Relaxed surfaces of FeNbO4 (P-421m)

Miller indices refer to the conventional cell with roughly a = 4.7 Å, c = 6.1 Å. A slab's termination, or an adsorbate's site, needn't be the most stable one. Unless it was free, the lattice is the bulk crystal's, which may come from another functional.

A (110) slab (16 Fe, 16 Nb and 64 O atoms), relaxed in r2SCAN+U:
96
Lattice="6.6189 0 0 0 12.1995 0 0 0 27.3354" pbc="T T F"
O 4.964 5.328 7.219
O 4.964 11.428 7.219
O 4.964 2.317 7.329
O 4.964 8.417 7.329
Nb 4.964 3.87 8.293
Nb 4.964 9.97 8.293
Fe 4.964 0.736 8.464
O 0.402 0.804 8.546
O 2.907 0.804 8.546
O 0.408 3.775 8.511
O 2.901 3.775 8.511
Fe 4.964 6.836 8.464
O 0.402 6.904 8.546
O 2.907 6.904 8.546
O 0.408 9.875 8.511
O 2.901 9.875 8.511
Nb 1.655 2.247 8.894
Fe 1.655 5.347 8.902
Nb 1.655 8.347 8.894
Fe 1.655 11.447 8.902
O 4.964 5.315 9.838
O 4.964 11.415 9.838
O 4.964 2.32 9.935
O 4.964 8.42 9.935
O 1.655 2.296 10.717
O 1.655 8.395 10.717
O 1.655 5.303 10.777
O 1.655 11.403 10.777
Fe 4.964 5.329 11.726
Fe 4.964 11.428 11.726
Nb 4.964 2.201 11.785
Nb 4.964 8.301 11.785
O 3.654 0.797 11.959
O 6.275 0.797 11.959
O 3.639 3.771 11.991
O 6.289 3.771 11.991
O 3.654 6.897 11.959
O 6.275 6.897 11.959
O 3.639 9.871 11.991
O 6.289 9.871 11.991
Fe 1.655 0.74 12.101
Fe 1.655 6.84 12.101
Nb 1.655 3.896 12.259
Nb 1.655 9.995 12.259
O 1.655 2.316 13.334
O 1.655 8.416 13.334
O 1.655 5.337 13.415
O 1.655 11.437 13.415
O 4.964 5.337 13.921
O 4.964 11.437 13.921
O 4.964 2.316 14.001
O 4.964 8.416 14.001
Nb 4.964 3.896 15.076
Nb 4.964 9.995 15.076
Fe 4.964 0.74 15.235
Fe 4.964 6.84 15.235
O 0.33 3.771 15.344
O 2.98 3.771 15.344
O 0.33 9.871 15.344
O 2.98 9.871 15.344
O 0.344 0.797 15.376
O 2.965 0.797 15.376
O 0.344 6.897 15.376
O 2.965 6.897 15.376
Nb 1.655 2.201 15.55
Fe 1.655 5.329 15.609
Nb 1.655 8.301 15.55
Fe 1.655 11.428 15.609
O 4.964 2.296 16.619
O 4.964 5.303 16.558
O 4.964 8.395 16.619
O 4.964 11.403 16.558
O 1.655 2.32 17.4
O 1.655 8.42 17.4
O 1.655 5.315 17.497
O 1.655 11.415 17.497
Nb 4.964 2.247 18.442
Fe 4.964 5.347 18.434
Nb 4.964 8.347 18.442
Fe 4.964 11.447 18.434
O 3.711 0.804 18.79
O 6.217 0.804 18.79
O 3.718 3.775 18.824
O 6.21 3.775 18.824
O 3.711 6.904 18.79
O 6.217 6.904 18.79
O 3.718 9.875 18.824
O 6.21 9.875 18.824
Fe 1.655 0.736 18.871
Fe 1.655 6.836 18.871
Nb 1.655 3.87 19.042
Nb 1.655 9.97 19.042
O 1.655 2.317 20.006
O 1.655 8.417 20.006
O 1.655 5.328 20.117
O 1.655 11.428 20.117
